Relaxed structures from a DFT study of interstitial H near the interface of Si3N4 on the polar faces of GaN

They can include metastable forms and reference structures, such as a clean host or a free molecule. Learned potentials proposed many of the starting structures, and made any amorphous part.

A periodic cell (Ga75H22N146Si50, charge -1), relaxed in r2SCAN:
293
Lattice="11.4786 0 0 -0.4415 11.4701 0 -0.2932 -0.2245 23.9293" pbc="T T T"
H 7.279 10.246 0.035
N 10.164 1.225 0.451
N 0.013 6.627 0.521
N 9.182 4.402 0.684
N 6.144 4.963 0.745
N 7 1.96 0.787
N 3.838 2.721 0.84
N 0.767 3.567 0.843
N 3.057 5.778 0.806
N 2.166 8.861 0.801
N 10.547 9.633 0.801
N 4.307 11.115 0.763
N 1.688 0.423 0.85
N 8.292 7.358 0.937
N 5.264 8.081 0.864
N 7.422 10.386 1.023
Ga 8.739 2.496 1.261
Ga 1.776 7.026 1.327
Ga 9.236 10.962 1.338
Ga 6.538 0.267 1.445
Ga 0.411 1.676 1.374
Ga 5.697 3.164 1.412
Ga 10.95 4.873 1.424
Ga 4.753 6.255 1.379
Ga 10.125 7.839 1.359
Ga 0.857 10.171 1.425
Ga 3.372 0.909 1.466
Ga 2.594 4.113 1.488
Ga 7.843 5.559 1.465
Ga 3.919 9.352 1.455
Ga 6.972 8.601 1.601
N 0.365 1.74 3.348
N 8.801 2.497 3.274
N 10.959 4.815 3.342
N 4.872 6.263 3.306
N 1.606 7.07 3.263
N 10.075 7.849 3.318
N 3.926 9.452 3.34
N 9.223 10.929 3.313
N 6.551 0.203 3.399
N 3.47 0.977 3.412
N 5.664 3.241 3.37
N 2.581 4.052 3.425
N 7.891 5.539 3.384
N 0.843 10.097 3.39
N 6.954 8.599 3.497
Ga 1.69 0.432 3.996
Ga 10.098 1.231 3.996
Ga 7.02 1.989 3.965
Ga 3.893 2.765 4.032
Ga 0.824 3.52 4
Ga 9.215 4.259 3.987
Ga 6.114 5.016 4.004
Ga 3.048 5.929 4.02
Ga -0.076 6.598 3.998
Ga 8.32 7.339 4.024
Ga 2.203 8.78 4.045
Ga 10.55 9.638 3.983
Ga 7.445 10.406 4.013
Ga 4.349 11.182 4.038
Ga 5.098 8.049 4.088
H 3.44 7.573 4.674
N 7.007 1.985 5.94
N 9.214 4.272 5.942
N 10.52 9.65 5.948
N 1.682 0.463 5.974
N 10.09 1.223 5.964
N 3.902 2.731 5.988
N 0.802 3.503 5.962
N 6.111 5.031 5.958
N 3.008 5.749 6.014
N -0.06 6.581 5.958
N 8.352 7.34 5.97
N 5.266 8.102 6.047
N 2.095 8.905 6.024
N 7.456 10.418 5.97
N 4.342 11.152 5.995
Ga 6.554 0.203 6.597
Ga 3.447 0.954 6.619
Ga 0.375 1.732 6.626
Ga 8.761 2.491 6.589
Ga 5.669 3.245 6.59
Ga 2.57 3.996 6.622
Ga 10.983 4.791 6.588
Ga 7.879 5.553 6.561
Ga 4.773 6.302 6.602
Ga 1.725 7.085 6.594
Ga 10.111 7.874 6.598
Ga 7.02 8.626 6.589
Ga 3.89 9.357 6.611
Ga 0.794 10.163 6.638
Ga 9.211 10.912 6.611
N 8.757 2.495 8.547
N 5.665 3.235 8.55
N 10.991 4.79 8.549
N 7.878 5.564 8.506
N 1.715 7.087 8.549
N 7.007 8.629 8.542
N 6.545 0.193 8.567
N 3.443 0.963 8.585
N 0.385 1.727 8.608
N 2.571 4.003 8.588
N 4.789 6.284 8.561
N 10.111 7.903 8.557
N 3.891 9.356 8.564
N 0.807 10.158 8.619
N 9.212 10.911 8.579
Ga 9.203 4.301 9.127
Ga -0.053 6.6 9.141
Ga 8.338 7.352 9.124
Ga 5.236 8.081 9.134
Ga 10.084 1.226 9.199
Ga 6.99 1.977 9.187
Ga 3.897 2.744 9.223
Ga 6.127 5.016 9.157
Ga 3.011 5.795 9.195
Ga 2.13 8.86 9.219
Ga 7.443 10.398 9.191
Ga 4.315 11.138 9.176
Ga 1.705 0.447 9.293
Ga 0.826 3.511 9.251
Ga 10.54 9.68 9.289
N 8.345 7.374 11.043
N 10.061 1.242 11.143
N 9.195 4.339 11.056
N 6.141 4.984 11.113
N 3.002 5.8 11.149
N -0.063 6.634 11.065
N 5.244 8.046 11.08
N 4.274 11.094 11.118
N 6.991 1.958 11.161
N 3.897 2.755 11.183
N 2.142 8.832 11.186
N 7.429 10.393 11.164
N 1.72 0.434 11.289
N 0.821 3.526 11.253
N 10.551 9.743 11.329
Ga 6.475 0.152 11.714
Ga 8.771 2.563 11.698
Ga 10.956 4.868 11.655
Ga 7.869 5.622 11.717
Ga 4.794 6.251 11.701
Ga 10.09 7.897 11.735
Ga 6.996 8.585 11.701
Ga 3.929 9.28 11.746
Ga 5.669 3.219 11.777
Ga 1.673 7.05 11.816
Ga 3.497 0.966 11.867
Ga 0.345 1.712 11.864
Ga 2.6 4.053 11.922
Ga 9.124 10.999 11.87
Ga 0.926 10.103 12.011
H 0.189 1.518 13.401
N 6.095 -0.026 13.544
H 3.824 1.135 13.46
N 8.938 2.948 13.554
N 10.786 5.198 13.591
N 8.076 5.773 13.637
N 5.006 6.098 13.601
N 9.992 7.818 13.634
N 6.979 8.278 13.595
N 1.397 7.122 13.743
N 4.053 8.674 13.746
N 2.944 4.27 13.799
N 9.017 -0.01 13.939
N 5.572 3.133 13.864
H -0.021 4.533 14.005
N 1.564 9.81 13.965
H 6.543 3.377 14.096
Si 9.143 4.569 14.084
Si 8.395 7.416 14.15
H 4.259 9.613 14.123
Si 5.49 7.605 14.193
Si -0.223 6.834 14.266
H 0.436 2.653 14.449
Si 4.55 4.644 14.352
Si 2.379 8.33 14.482
H 9.314 10.962 14.486
Si 5.565 1.312 14.554
Si 6.949 11.168 14.618
Si 8.819 1.709 14.711
N 0.543 3.39 15.152
N 7.235 1.367 15.269
Si 2.166 3.898 15.265
Si 0.887 10.589 15.255
N 1.509 0.797 15.503
N 10.662 10.634 15.682
N 3.357 2.726 15.844
N 9.195 4.322 15.751
N 4.64 0.44 15.901
N 10.084 1.828 15.91
N 5.687 7.64 15.906
N 8.463 7.854 15.858
N 6.58 10.165 15.926
N -0.394 6.784 16.017
N 4.7 4.823 16.084
Si 10.605 3.451 16.173
N 2.797 8.033 16.172
Si -0.115 0.796 16.281
Si 3.008 1.165 16.278
H 9.039 5.112 16.363
N 1.944 5.247 16.394
Si 7.031 8.58 16.442
Si 9.799 7.579 16.9
Si 4.369 7.918 16.901
N 1.283 10.022 16.899
Si 5.262 10.855 16.917
H 6.408 2.046 17.049
Si 4.528 3.331 16.974
Si 3.44 5.385 17.199
Si 0.493 5.745 17.153
Si -0.37 10.191 17.304
N 4.242 9.566 17.531
N 11.068 4.2 17.611
Si 2.504 9.157 17.605
N 5.685 2.348 17.708
H 6.809 6.038 17.829
N 2.577 1.345 17.923
N 10.297 8.909 17.943
N -0.153 0.309 18.005
N 9.392 6.428 18.089
N 4.058 6.688 18.099
N 6.848 0.112 18.168
N 3.485 3.992 18.19
N 7.081 8.76 18.153
H 2.035 0.604 18.341
N 0.599 6.739 18.587
H 8.734 2.129 18.662
Si 7.92 5.982 18.792
Si 2.662 2.723 18.932
Si 7.365 10.354 18.88
Si 10.055 3.878 19.05
Si 5.902 1.266 19.144
N 9.639 2.197 19.121
N 8.348 4.414 19.325
N 2.1 8.84 19.336
Si 10.358 0.677 19.427
Si 10.561 6.504 19.375
N 8.972 10.665 19.505
Si 10.102 9.288 19.648
Si 6.497 8.119 19.721
Si 4.273 6.266 19.825
N 4.967 -0.074 19.94
Si 1.599 7.258 19.944
N 1.292 3.019 19.964
N 3.813 2.29 20.104
N 10.922 4.968 20.072
N 5.425 4.89 20.154
N 7.49 6.85 20.243
N 2.561 5.85 20.269
N 9.888 7.763 20.318
N 4.889 7.915 20.271
N 6.634 9.748 20.316
N 6.396 2.462 20.357
Si 7.114 4.022 20.431
N 2.133 0.315 20.503
Si 1.116 4.643 20.616
N -0.034 9.881 20.598
Si 1.713 10.059 20.584
Si 4.891 3.358 20.748
Si 3.768 0.734 20.789
Si 4.773 9.733 20.803
N 10.984 0.926 21.139
Si 1.123 1.592 21.059
H -0.393 10.695 21.115
Si 8.683 7.36 21.473
H 0.157 8.222 21.516
N 0.694 7.355 21.553
N 3.133 9.879 21.671
Si 7.252 10.092 21.92
N 8.361 0.278 22.155
N 7.365 4.282 22.162
N 0.762 4.821 22.318
N 9.533 6.013 22.349
N 8.191 8.737 22.315
N 4.513 3.632 22.402
N 5.523 10.149 22.396
H 7.569 0.809 22.539
N 4.074 0.945 22.459
Si 9.802 1.249 22.518
N 1.673 2.297 22.538
N 10.121 3.024 22.523
H 5.508 6.103 22.55
Si -0.178 6.228 22.648
Si 8.965 4.383 22.84
Si 5.793 4.706 22.938
Si 4.051 10.84 22.956
Si 3.426 2.407 23.052
Si 0.381 3.347 23.055
H 1.915 8.656 23.709
H 10.205 9.403 23.709
H 5.036 7.921 23.776
H 7.93 7.296 23.859

A periodic cell (Ga75H22N146Si50, charge -1), relaxed in r2SCAN:
293
Lattice="11.4786 0 0 -0.4415 11.4701 0 -0.2932 -0.2245 23.9293" pbc="T T T"
N 10.162 1.249 0.365
N 0.053 6.611 0.48
N 9.18 4.405 0.675
N 10.515 9.625 0.675
N 1.678 0.441 0.772
N 6.984 1.956 0.795
N 3.829 2.705 0.837
N 0.752 3.565 0.821
N 6.121 4.966 0.769
N 8.234 7.335 0.838
N 2.168 8.839 0.773
N 4.288 11.085 0.776
N 3.049 5.763 0.862
N 5.234 8.066 0.894
N 7.344 10.373 0.914
Ga 9.164 10.983 1.138
Ga 8.731 2.492 1.25
Ga 10.093 7.79 1.178
Ga 0.389 1.665 1.332
Ga 1.775 7.026 1.349
Ga 0.835 10.177 1.284
Ga 5.683 3.159 1.415
Ga 10.944 4.88 1.42
Ga 4.739 6.25 1.422
Ga 6.524 0.265 1.46
Ga 3.35 0.889 1.452
Ga 2.571 4.077 1.466
Ga 7.838 5.556 1.463
Ga 6.979 8.603 1.545
Ga 3.893 9.332 1.492
N 10.085 7.729 3.103
N 9.143 11.017 3.078
N 0.819 10.113 3.244
N 0.353 1.726 3.317
N 8.789 2.517 3.269
N 10.974 4.814 3.342
N 1.687 7.086 3.341
N 6.526 0.187 3.409
N 3.453 0.937 3.403
N 5.645 3.252 3.373
N 2.564 3.996 3.409
N 7.865 5.554 3.383
N 4.806 6.311 3.39
N 7.001 8.611 3.448
N 3.894 9.356 3.413
Ga 10.427 9.612 3.678
Ga 10.08 1.206 3.944
Ga 1.65 0.405 3.971
Ga 7.012 1.99 3.957
Ga 3.89 2.722 4.025
Ga 0.796 3.49 3.994
Ga 9.208 4.273 3.978
Ga 6.1 5.026 4.019
Ga 3.012 5.806 3.982
Ga -0.075 6.616 3.978
Ga 8.386 7.357 3.993
Ga 2.08 8.872 4.004
Ga 7.499 10.425 3.98
Ga 5.228 8.084 4.05
Ga 4.334 11.15 4.051
H 10.511 9.664 5.449
N 10.088 1.207 5.941
N 7.008 1.987 5.935
N 9.216 4.276 5.937
N 1.692 0.441 5.965
N 3.902 2.744 5.98
N 0.809 3.494 5.958
N 6.113 5.032 5.965
N 3.015 5.808 5.953
N -0.075 6.589 5.951
N 8.364 7.344 5.956
N 5.241 8.095 5.991
N 2.13 8.885 5.973
N 7.471 10.422 5.958
N 4.34 11.159 6.002
N 10.569 9.664 6.514
Ga 6.559 0.205 6.594
Ga 3.447 0.97 6.62
Ga 0.375 1.712 6.623
Ga 8.769 2.493 6.577
Ga 5.675 3.243 6.59
Ga 2.573 4.022 6.599
Ga 10.985 4.785 6.583
Ga 7.884 5.555 6.56
Ga 4.784 6.301 6.596
Ga 1.702 7.094 6.592
Ga 7.024 8.628 6.571
Ga 3.905 9.365 6.607
Ga 10.096 7.821 6.704
Ga 9.174 10.957 6.719
Ga 0.903 10.175 6.759
N 8.764 2.501 8.542
N 5.67 3.237 8.548
N 11 4.784 8.547
N 7.878 5.564 8.506
N 4.791 6.29 8.55
N 1.719 7.091 8.545
N 7.007 8.628 8.528
N 6.542 0.194 8.568
N 3.447 0.974 8.587
N 0.392 1.718 8.614
N 2.58 4.018 8.565
N 10.104 7.857 8.65
N 3.902 9.353 8.557
N 0.874 10.163 8.716
N 9.184 10.941 8.672
Ga 9.208 4.305 9.129
Ga 5.245 8.083 9.141
Ga 10.088 1.248 9.238
Ga 6.998 1.977 9.187
Ga 3.905 2.753 9.218
Ga 0.836 3.508 9.243
Ga 6.131 5.016 9.156
Ga 3.017 5.8 9.197
Ga -0.039 6.58 9.177
Ga 8.323 7.343 9.157
Ga 7.426 10.397 9.223
Ga 4.316 11.142 9.178
Ga 1.724 0.464 9.341
Ga 2.162 8.845 9.27
Ga 10.552 9.679 9.281
N 9.202 4.342 11.061
N 6.147 4.986 11.112
N 3.014 5.798 11.148
N -0.042 6.625 11.093
N 8.339 7.374 11.07
N 5.251 8.048 11.084
N 4.278 11.094 11.124
N 10.073 1.255 11.175
N 6.998 1.96 11.163
N 3.904 2.758 11.181
N 2.164 8.82 11.22
N 7.427 10.389 11.187
N 1.732 0.445 11.331
N 0.834 3.526 11.251
N 10.563 9.744 11.339
Ga 6.481 0.155 11.722
Ga 8.774 2.569 11.712
Ga 10.964 4.861 11.669
Ga 7.873 5.619 11.73
Ga 4.804 6.252 11.705
Ga 10.099 7.897 11.736
Ga 6.998 8.586 11.725
Ga 5.678 3.222 11.777
Ga 1.69 7.04 11.841
Ga 3.945 9.283 11.772
Ga 3.512 0.973 11.879
Ga 0.354 1.724 11.893
Ga 2.609 4.052 11.924
Ga 9.134 10.998 11.872
Ga 0.935 10.1 12.022
H 0.192 1.547 13.429
N 6.1 -0.032 13.548
H 3.873 1.159 13.476
N 8.935 2.954 13.564
N 10.792 5.193 13.601
N 8.08 5.773 13.649
N 5.013 6.1 13.603
N 10.002 7.813 13.638
N 6.986 8.278 13.611
N 2.955 4.267 13.8
N 1.41 7.115 13.761
N 4.068 8.674 13.762
N 9.021 -0.007 13.946
N 5.585 3.138 13.86
H -0.017 4.529 14.02
N 1.581 9.806 13.97
H 6.556 3.378 14.093
Si 9.147 4.57 14.097
H 4.273 9.61 14.145
Si 8.406 7.416 14.156
Si 5.501 7.602 14.205
Si -0.215 6.831 14.271
Si 4.563 4.642 14.351
Si 5.56 1.309 14.547
H 0.447 2.658 14.453
Si 2.391 8.328 14.493
H 9.32 10.965 14.489
Si 6.954 11.17 14.622
Si 8.821 1.709 14.716
N 0.556 3.391 15.161
N 7.235 1.368 15.269
Si 2.18 3.897 15.268
Si 0.902 10.591 15.254
N 1.524 0.799 15.497
N 10.676 10.636 15.673
N 3.373 2.725 15.843
N 9.202 4.322 15.764
N 4.648 0.437 15.902
N 10.092 1.829 15.908
N 5.699 7.636 15.915
N 8.475 7.856 15.861
N 6.589 10.165 15.93
N -0.383 6.782 16.018
N 4.716 4.822 16.082
Si 10.614 3.451 16.177
N 2.809 8.034 16.181
Si -0.102 0.799 16.27
Si 3.022 1.163 16.276
H 9.058 5.116 16.375
N 1.961 5.246 16.397
Si 7.042 8.581 16.443
Si 9.812 7.581 16.899
Si 4.382 7.919 16.909
N 1.296 10.028 16.898
Si 5.272 10.857 16.919
H 6.421 2.039 17.047
Si 4.546 3.33 16.972
Si 0.508 5.743 17.15
Si 3.458 5.384 17.2
Si -0.358 10.195 17.296
N 4.254 9.569 17.536
N 11.08 4.203 17.612
Si 2.516 9.163 17.604
N 5.702 2.349 17.709
H 6.82 6.038 17.833
N 2.596 1.341 17.922
N 10.311 8.912 17.937
N -0.14 0.315 17.993
N 9.404 6.428 18.087
N 4.076 6.685 18.101
N 6.858 0.116 18.168
N 3.507 3.989 18.189
N 7.093 8.761 18.153
H 2.05 0.602 18.338
H 8.739 2.139 18.635
N 0.615 6.742 18.578
Si 7.932 5.987 18.794
Si 2.681 2.72 18.927
Si 7.375 10.356 18.876
Si 10.064 3.882 19.049
Si 5.918 1.271 19.147
N 9.64 2.202 19.102
N 8.359 4.422 19.337
N 2.112 8.845 19.331
Si 10.364 0.685 19.405
Si 10.578 6.506 19.367
N 8.984 10.669 19.49
Si 10.114 9.294 19.641
Si 6.508 8.123 19.721
Si 4.286 6.268 19.824
N 4.979 -0.069 19.942
N 1.304 3.019 19.943
Si 1.616 7.26 19.93
N 3.82 2.293 20.112
N 10.939 4.972 20.065
N 5.432 4.894 20.163
N 7.504 6.857 20.243
N 2.576 5.85 20.256
N 9.909 7.767 20.307
N 4.9 7.917 20.27
N 6.639 9.754 20.31
N 6.404 2.47 20.363
Si 7.118 4.036 20.439
N 2.146 0.314 20.497
Si 1.137 4.641 20.595
N -0.026 9.888 20.596
Si 1.721 10.059 20.58
Si 3.779 0.734 20.792
Si 4.899 3.361 20.755
Si 4.782 9.736 20.797
Si 1.134 1.596 21.04
N 10.992 0.942 21.106
H -0.383 10.707 21.105
N 0.718 7.358 21.533
Si 8.706 7.374 21.46
H 0.177 8.223 21.503
N 3.139 9.873 21.669
Si 7.268 10.108 21.907
N 8.361 0.302 22.107
N 7.362 4.302 22.173
N 0.796 4.818 22.295
N 9.555 6.027 22.341
N 8.219 8.761 22.285
N 4.515 3.628 22.41
N 5.528 10.152 22.389
H 7.563 0.835 22.474
N 4.078 0.935 22.466
Si 9.804 1.282 22.466
N 1.677 2.3 22.519
N 10.123 3.056 22.481
H 5.49 6.108 22.567
Si -0.143 6.222 22.618
Si 8.971 4.401 22.831
Si 3.423 2.398 23.047
Si 0.382 3.353 23.03
Si 5.783 4.712 22.953
Si 4.045 10.824 22.96
H 10.172 9.391 23.581
H 1.972 8.577 23.684
H 7.8 7.239 23.765
H 4.972 7.886 23.803
H 6.71 10.016 23.898

A periodic cell (Ga75H22N146Si50, net moment 1 μB), relaxed in r2SCAN:
293
Lattice="11.4786 0 0 -0.4415 11.4701 0 -0.2932 -0.2245 23.9293" pbc="T T T"
H 7.242 10.302 0.023
N 10.161 1.239 0.443
N 0.035 6.636 0.535
N 9.184 4.409 0.679
N 1.689 0.439 0.837
N 6.995 1.971 0.797
N 3.84 2.719 0.836
N 0.766 3.568 0.828
N 6.126 4.985 0.756
N 2.169 8.862 0.831
N 10.543 9.65 0.768
N 4.304 11.096 0.781
N 3.056 5.783 0.863
N 8.303 7.363 0.915
N 5.267 8.084 0.895
N 7.418 10.408 1.012
Ga 8.739 2.506 1.251
Ga 10.135 7.853 1.323
Ga 9.233 10.98 1.313
Ga 6.531 0.278 1.448
Ga 0.405 1.684 1.356
Ga 5.692 3.176 1.405
Ga 10.954 4.878 1.403
Ga 7.841 5.567 1.442
Ga 4.751 6.267 1.412
Ga 1.782 7.035 1.365
Ga 0.844 10.19 1.383
Ga 3.374 0.907 1.454
Ga 2.585 4.091 1.462
Ga 3.919 9.343 1.493
Ga 7.002 8.618 1.563
N 0.358 1.744 3.335
N 8.798 2.515 3.27
N 10.986 4.822 3.316
N 10.114 7.879 3.279
N 9.22 10.949 3.294
N 6.535 0.202 3.401
N 3.476 0.953 3.404
N 5.653 3.262 3.366
N 2.575 4.007 3.405
N 7.851 5.548 3.355
N 4.81 6.324 3.383
N 1.689 7.095 3.352
N 3.911 9.369 3.412
N 0.82 10.132 3.358
N 7.008 8.615 3.467
Ga 1.684 0.456 3.987
Ga 10.092 1.247 3.99
Ga 7.014 2.003 3.958
Ga 3.902 2.738 4.027
Ga 0.809 3.51 3.993
Ga 9.212 4.284 3.976
Ga 6.094 5.033 4.015
Ga 3.021 5.813 3.982
Ga -0.063 6.608 4.008
Ga 8.363 7.332 4.013
Ga 2.122 8.867 4.02
Ga 10.534 9.661 3.968
Ga 7.458 10.432 4.006
Ga 5.231 8.088 4.058
Ga 4.345 11.163 4.055
H 9.666 6.092 4.851
N 7.005 1.993 5.931
N 9.211 4.264 5.95
N 3.026 5.81 5.948
N 10.529 9.653 5.932
N 1.688 0.463 5.961
N 10.094 1.226 5.956
N 3.902 2.749 5.978
N 0.81 3.516 5.951
N 6.115 5.039 5.959
N -0.046 6.595 5.982
N 8.327 7.366 5.98
N 5.222 8.104 5.992
N 2.131 8.885 5.969
N 7.453 10.425 5.959
N 4.342 11.167 5.999
Ga 6.557 0.217 6.599
Ga 3.446 0.972 6.622
Ga 0.38 1.737 6.624
Ga 8.76 2.484 6.593
Ga 5.673 3.25 6.592
Ga 2.578 4.03 6.6
Ga 10.985 4.79 6.599
Ga 7.879 5.558 6.573
Ga 4.787 6.306 6.6
Ga 1.729 7.097 6.602
Ga 10.105 7.89 6.611
Ga 6.991 8.645 6.586
Ga 3.893 9.38 6.613
Ga 0.808 10.158 6.62
Ga 9.216 10.915 6.61
N 8.759 2.499 8.545
N 5.668 3.243 8.544
N 10.994 4.795 8.548
N 7.88 5.571 8.507
N 4.79 6.295 8.548
N 1.722 7.096 8.542
N 6.994 8.637 8.528
N 6.547 0.201 8.562
N 3.446 0.973 8.577
N 0.39 1.734 8.598
N 2.578 4.025 8.559
N 10.11 7.912 8.557
N 3.892 9.364 8.552
N 0.817 10.155 8.593
N 9.215 10.914 8.571
Ga 9.206 4.305 9.131
Ga -0.051 6.607 9.141
Ga 8.333 7.362 9.123
Ga 5.232 8.089 9.145
Ga 10.088 1.231 9.199
Ga 6.992 1.984 9.192
Ga 3.898 2.756 9.217
Ga 0.835 3.518 9.245
Ga 6.128 5.023 9.161
Ga 3.016 5.805 9.202
Ga 2.135 8.867 9.227
Ga 7.444 10.406 9.192
Ga 4.318 11.148 9.178
Ga 1.708 0.449 9.285
Ga 10.547 9.687 9.289
N 8.346 7.382 11.038
N 10.065 1.247 11.139
N 9.199 4.345 11.054
N 6.142 4.99 11.111
N 3.007 5.806 11.147
N -0.057 6.64 11.06
N 5.246 8.052 11.08
N 4.278 11.099 11.113
N 6.994 1.965 11.159
N 3.897 2.762 11.172
N 0.829 3.531 11.242
N 2.147 8.838 11.183
N 7.431 10.4 11.159
N 1.719 0.433 11.268
N 10.556 9.748 11.32
Ga 6.477 0.16 11.717
Ga 8.775 2.569 11.699
Ga 10.962 4.872 11.655
Ga 7.872 5.628 11.717
Ga 4.798 6.256 11.707
Ga 10.093 7.902 11.733
Ga 6.999 8.592 11.704
Ga 5.669 3.222 11.777
Ga 1.677 7.055 11.818
Ga 3.933 9.288 11.754
Ga 3.491 0.969 11.865
Ga 0.352 1.716 11.856
Ga 2.605 4.057 11.926
Ga 9.128 11.005 11.872
Ga 0.93 10.109 12.013
H 3.767 1.124 13.446
H 0.21 1.523 13.393
N 6.103 -0.008 13.547
N 8.947 2.952 13.551
N 10.794 5.202 13.587
N 8.083 5.778 13.634
N 5.014 6.103 13.603
N 9.999 7.822 13.63
N 6.985 8.284 13.594
N 1.404 7.126 13.74
N 4.06 8.682 13.745
N 2.953 4.275 13.799
N 9.028 -0.008 13.933
N 5.581 3.134 13.865
H -0.014 4.537 14.005
N 1.569 9.814 13.96
H 6.553 3.381 14.088
Si 9.151 4.574 14.082
Si 8.403 7.421 14.15
H 4.265 9.619 14.128
Si 5.498 7.611 14.196
Si -0.216 6.838 14.265
H 0.448 2.658 14.45
Si 4.559 4.648 14.356
Si 2.385 8.335 14.482
H 9.326 10.965 14.483
Si 5.597 1.324 14.574
Si 6.961 11.17 14.617
Si 8.835 1.713 14.71
N 0.552 3.398 15.15
N 7.256 1.37 15.277
Si 2.176 3.902 15.266
Si 0.895 10.595 15.252
N 1.52 0.802 15.503
N 9.204 4.327 15.749
N 10.67 10.64 15.678
N 3.368 2.733 15.846
N 4.656 0.452 15.902
N 10.097 1.833 15.909
N 5.695 7.645 15.907
N 8.471 7.858 15.857
N 6.591 10.169 15.927
N -0.385 6.787 16.015
N 4.712 4.827 16.087
Si 10.614 3.457 16.172
N 2.805 8.038 16.17
Si -0.103 0.801 16.281
Si 3.02 1.171 16.277
H 9.046 5.116 16.362
N 1.955 5.251 16.396
Si 7.04 8.584 16.443
Si 9.807 7.582 16.898
Si 4.377 7.923 16.901
N 1.29 10.025 16.895
Si 5.272 10.859 16.918
Si 4.54 3.335 16.979
H 6.425 2.055 17.062
Si 3.45 5.388 17.201
Si 0.503 5.749 17.152
Si -0.362 10.194 17.299
N 4.25 9.572 17.531
N 11.076 4.205 17.612
Si 2.512 9.164 17.602
N 5.697 2.354 17.717
H 6.813 6.04 17.835
N 2.593 1.345 17.925
N 10.305 8.912 17.942
N -0.143 0.312 18.004
N 9.399 6.431 18.088
N 4.067 6.692 18.101
N 6.857 0.115 18.172
N 3.498 3.995 18.196
N 7.089 8.762 18.154
H 2.048 0.604 18.338
N 0.608 6.743 18.588
H 8.743 2.133 18.653
Si 7.928 5.986 18.793
Si 2.672 2.724 18.933
Si 7.374 10.355 18.882
N 9.644 2.2 19.12
Si 10.063 3.881 19.05
Si 5.916 1.269 19.15
N 8.357 4.42 19.334
N 2.11 8.845 19.336
Si 10.364 0.68 19.419
Si 10.569 6.507 19.372
N 8.981 10.667 19.505
Si 10.113 9.291 19.646
Si 6.505 8.12 19.72
Si 4.279 6.271 19.824
Si 1.608 7.263 19.941
N 4.979 -0.072 19.952
N 1.299 3.021 19.961
N 3.814 2.293 20.118
N 10.93 4.972 20.074
N 5.43 4.896 20.164
N 7.501 6.855 20.247
N 2.568 5.854 20.27
N 9.902 7.766 20.318
N 4.897 7.918 20.273
N 6.642 9.749 20.319
N 6.402 2.468 20.367
Si 7.117 4.032 20.434
N 2.144 0.314 20.507
Si 1.127 4.648 20.609
N -0.026 9.884 20.601
Si 1.72 10.059 20.585
Si 3.778 0.735 20.796
Si 4.897 3.362 20.752
Si 4.783 9.732 20.805
N 10.991 0.931 21.135
Si 1.132 1.593 21.052
H -0.385 10.698 21.115
Si 8.696 7.367 21.47
H 0.168 8.229 21.519
N 0.709 7.365 21.559
N 3.14 9.873 21.679
Si 7.262 10.09 21.918
N 8.366 0.281 22.148
N 7.364 4.3 22.171
N 0.778 4.827 22.318
N 8.206 8.741 22.32
N 4.515 3.635 22.409
N 9.55 6.023 22.359
N 5.532 10.144 22.407
H 7.566 0.82 22.504
N 4.08 0.937 22.472
Si 9.805 1.258 22.499
N 1.678 2.297 22.533
N 10.123 3.033 22.515
H 5.493 6.121 22.556
Si -0.158 6.236 22.644
Si 8.97 4.394 22.832
Si 5.784 4.723 22.936
Si 3.429 2.404 23.044
Si 0.384 3.349 23.037
Si 4.053 10.826 22.96
H 1.934 8.635 23.739
H 10.185 9.423 23.676
H 7.947 7.302 23.835
H 5.015 7.916 23.805
